Relaxed structures: P63mc GaN(10-10) on C2/c ZnSiO3(100)

3 cells of GaN(10-10) on 1 of ZnSiO3(100), with [0001] along [001]; the film is strained by +1.9% and −4.6% in the plane and +1.1% along its normal. The learned potential PET-MAD placed the film on the substrate, for up to three pairs of terminations. DFT then relaxed up to 6 Å on each side of the interface, with the rest of the substrate held and the rest of the film rigid, and the same atoms of each slab alone.

The interface (42 Ga, 42 N, 48 O, 16 Si and 16 Zn atoms), relaxed in r2SCAN+rVV10:
164
Lattice="5.2836 0 0 0 9.1084 0 0 0 50.4" pbc="T T F"
Zn 5.172 0.915 7.078
O 0.855 2.437 7.41
Zn 0.038 6.565 7.41
O 3.457 6.562 7.37
O 3.376 0.818 7.554
O 0.697 8.326 7.61
O 4.047 4.088 7.696
O 1.326 5.003 7.656
Si 0.297 3.71 8.137
Si 2.955 5.248 8.11
Si 3.31 0.793 9.135
Si 0.705 8.4 9.249
O 4.833 0.364 9.703
O 2.199 8.814 9.714
O 0.362 3.775 9.774
O 2.956 5.303 9.751
O 0.28 6.927 9.807
O 2.929 2.171 9.899
Zn 1.35 2.385 10.908
Zn 3.999 3.555 10.91
Zn 1.368 5.464 10.948
Zn 3.976 6.663 10.879
O 5.099 2.204 12.026
O 2.351 3.783 12.042
O 4.993 5.326 12.042
O 2.457 6.904 12.026
O 3.324 0.255 12.213
O 0.682 8.853 12.213
Si 4.79 0.774 12.706
Si 2.149 8.335 12.706
Si 2.346 3.781 13.674
Si 4.987 5.328 13.674
O 3.812 4.299 14.166
O 1.171 4.809 14.166
O 4.785 0.771 14.337
O 2.143 8.337 14.337
O 2.037 2.35 14.354
O 4.679 6.758 14.354
Zn 3.119 0.946 15.457
Zn 0.477 2.155 15.457
Zn 3.119 6.954 15.457
Zn 0.477 8.162 15.457
O 1.452 0.771 16.576
O 4.2 2.35 16.559
O 1.559 6.758 16.559
O 4.094 8.337 16.576
O 2.425 4.299 16.747
O 5.067 4.809 16.747
Si 3.892 3.781 17.239
Si 1.25 5.328 17.239
Si 1.447 0.774 18.207
Si 4.089 8.335 18.207
O 2.913 0.255 18.7
O 0.272 8.853 18.7
O 1.14 2.21 18.867
O 3.904 3.797 18.859
O 1.21 5.347 18.878
O 3.74 6.936 18.939
Zn 4.861 2.386 19.94
Zn 2.205 3.59 19.977
Zn 4.801 5.541 19.963
Zn 2.167 6.725 20.07
O 3.262 2.114 20.92
O 3.109 5.152 21.024
O 0.575 3.591 21.222
O 0.608 6.739 21.264
O 1.847 8.941 21.295
O 4.553 9.014 21.352
Si 3.167 0.702 21.674
Si 0.543 8.199 21.985
Si 3.093 5.42 22.641
Si 0.507 3.833 22.804
O 3.262 6.956 22.857
O 4.293 4.416 23.214
O 3.118 0.927 23.261
O 1.707 4.803 23.297
O 0.483 8.295 23.644
O 0.515 2.545 23.822
Zn 3.752 2.521 24.026
Zn 3.749 8.3 24.043
Ga 1.116 8.536 25.548
Ga 1.125 2.493 25.664
N 3.052 5.548 25.731
N 3.01 2.525 25.769
N 2.997 8.553 25.768
Ga 1.242 5.527 25.905
N 0.38 0.946 26.509
Ga 3.701 0.974 26.621
N 0.385 3.997 26.602
Ga 3.714 4.058 26.63
Ga 3.707 7.027 26.644
N 0.38 7.069 26.569
Ga 1.077 0.965 28.388
N 3.03 0.979 28.441
Ga 1.087 7.067 28.44
Ga 1.09 3.999 28.459
N 3.037 4.013 28.467
N 3.034 7.055 28.475
N 0.391 2.474 29.386
Ga 3.713 2.492 29.397
N 0.393 5.535 29.391
Ga 3.715 5.532 29.405
N 0.388 8.578 29.39
Ga 3.712 8.575 29.401
Ga 1.071 2.494 31.222
N 3.03 2.496 31.208
Ga 1.071 5.53 31.222
N 3.03 5.532 31.208
Ga 1.071 8.566 31.222
N 3.03 8.569 31.208
N 0.388 0.977 32.191
Ga 3.713 0.978 32.176
N 0.388 4.013 32.191
Ga 3.713 4.014 32.176
N 0.388 7.049 32.191
Ga 3.713 7.05 32.176
Ga 1.071 0.976 34.009
N 3.03 0.978 33.995
Ga 1.071 4.012 34.009
N 3.03 4.014 33.995
Ga 1.071 7.048 34.009
N 3.03 7.051 33.995
N 0.388 2.495 34.978
Ga 3.713 2.496 34.964
N 0.388 5.531 34.978
Ga 3.713 5.532 34.964
N 0.388 8.567 34.978
Ga 3.713 8.568 34.964
Ga 1.071 2.494 36.797
N 3.03 2.496 36.782
Ga 1.071 5.53 36.797
N 3.03 5.532 36.782
Ga 1.071 8.566 36.797
N 3.03 8.569 36.782
N 0.388 0.977 37.765
Ga 3.713 0.978 37.751
N 0.388 4.013 37.765
Ga 3.713 4.014 37.751
N 0.388 7.049 37.765
Ga 3.713 7.05 37.751
Ga 1.059 0.976 39.593
N 3.022 0.976 39.568
Ga 1.059 4.012 39.593
N 3.022 4.012 39.568
Ga 1.059 7.048 39.593
N 3.022 7.048 39.568
Ga 3.735 2.495 40.484
Ga 3.735 5.531 40.484
Ga 3.735 8.567 40.484
N 0.395 2.494 40.554
N 0.395 5.53 40.554
N 0.395 8.566 40.554
N 3.011 2.495 42.366
N 3.011 5.531 42.366
N 3.011 8.567 42.366
Ga 1.06 2.493 42.458
Ga 1.06 5.529 42.458
Ga 1.06 8.565 42.458
Ga 3.901 0.977 43.03
Ga 3.901 4.013 43.03
Ga 3.901 7.049 43.03
N 0.397 0.974 43.327
N 0.397 4.01 43.327
N 0.397 7.046 43.327

The strained slab of P63mc GaN(10-10) alone (42 Ga and 42 N atoms), relaxed in r2SCAN+rVV10:
84
Lattice="5.2836 0 0 0 9.1084 0 0 0 30.72" pbc="T T F"
N 3.025 2.495 6.522
N 3.025 5.531 6.522
N 3.025 8.567 6.522
Ga 1.244 2.495 6.807
Ga 1.244 5.531 6.807
Ga 1.244 8.567 6.807
Ga 3.689 0.977 7.381
Ga 3.689 4.013 7.381
Ga 3.689 7.049 7.381
N 0.357 0.977 7.479
N 0.357 4.013 7.479
N 0.357 7.049 7.479
N 3.026 0.977 9.294
N 3.026 4.013 9.294
N 3.026 7.049 9.294
Ga 1.083 0.976 9.357
Ga 1.083 4.013 9.356
Ga 1.083 7.049 9.357
Ga 3.691 2.495 10.249
Ga 3.691 5.531 10.249
Ga 3.691 8.567 10.249
N 0.372 2.494 10.279
N 0.372 5.53 10.279
N 0.372 8.567 10.279
Ga 1.063 2.494 12.096
N 3.022 2.496 12.081
Ga 1.063 5.53 12.096
N 3.022 5.532 12.081
Ga 1.063 8.566 12.096
N 3.022 8.569 12.081
N 0.38 0.977 13.064
Ga 3.705 0.977 13.05
N 0.38 4.013 13.064
Ga 3.705 4.014 13.05
N 0.38 7.049 13.064
Ga 3.705 7.05 13.05
Ga 1.063 0.975 14.883
N 3.022 0.978 14.869
Ga 1.063 4.012 14.883
N 3.022 4.014 14.869
Ga 1.063 7.048 14.883
N 3.022 7.05 14.869
Ga 3.705 2.496 15.837
Ga 3.705 5.532 15.837
Ga 3.705 8.568 15.837
N 0.38 2.495 15.852
N 0.38 5.531 15.852
N 0.38 8.567 15.852
Ga 1.063 2.494 17.67
N 3.022 2.496 17.656
Ga 1.063 5.53 17.67
N 3.022 5.532 17.656
Ga 1.063 8.566 17.67
N 3.022 8.569 17.656
N 0.38 0.977 18.639
Ga 3.705 0.977 18.625
N 0.38 4.013 18.639
Ga 3.705 4.014 18.625
N 0.38 7.049 18.639
Ga 3.705 7.05 18.625
N 3.013 0.976 20.441
N 3.013 4.012 20.441
N 3.013 7.048 20.441
Ga 1.05 0.976 20.467
Ga 1.05 4.012 20.467
Ga 1.05 7.048 20.467
N 0.386 2.494 21.428
Ga 3.727 2.495 21.358
N 0.386 5.53 21.428
Ga 3.727 5.531 21.358
N 0.386 8.566 21.428
Ga 3.727 8.567 21.358
N 3.002 2.495 23.24
N 3.002 5.531 23.24
N 3.002 8.567 23.24
Ga 1.052 2.493 23.332
Ga 1.052 5.529 23.332
Ga 1.052 8.565 23.332
Ga 3.893 0.977 23.904
Ga 3.893 4.013 23.904
Ga 3.893 7.049 23.904
N 0.389 0.974 24.2
N 0.389 4.01 24.2
N 0.389 7.046 24.2
